Relaxed structures from a DFT study of gaseous SnCl(OH)2; name: chlorodihydroxotin

They can include metastable forms and fragments. An ion may have rearranged or come apart. Learned potentials proposed many of the starting structures.

The neutral form of SnCl(OH)2 (1 Cl, 2 H, 2 O and 1 Sn atoms, doublet), relaxed in ωB97X-D3(BJ):
6
pbc="F F F"
Sn -0.577 0.275 -0.151
Cl 0.893 2.093 -0.351
O -0.37 -0.498 1.634
H -0.372 0.16 2.337
O 0.075 -1.167 -1.299
H 0.35 -0.863 -2.17

The cation of SnCl(OH)2 (1 Cl, 2 H, 2 O and 1 Sn atoms, charge +1, singlet), relaxed in ωB97X-D3(BJ):
6
pbc="F F F"
Sn 0.319 -0.194 0.141
Cl 2.394 -0.838 0.564
O -1.099 -1.127 0.955
H -1.995 -0.822 0.746
O -0.164 1.241 -0.987
H 0.545 1.74 -1.419

The anion of SnCl(OH)2 (1 Cl, 2 H, 2 O and 1 Sn atoms, charge -1, singlet), relaxed in ωB97X-D3(BJ):
6
pbc="F F F"
Sn -1.149 0.333 -0.287
Cl 0.607 2.156 -0.175
O -0.368 -0.482 1.417
H 0.367 0.073 1.696
O -0.134 -0.901 -1.544
H 0.677 -1.179 -1.108
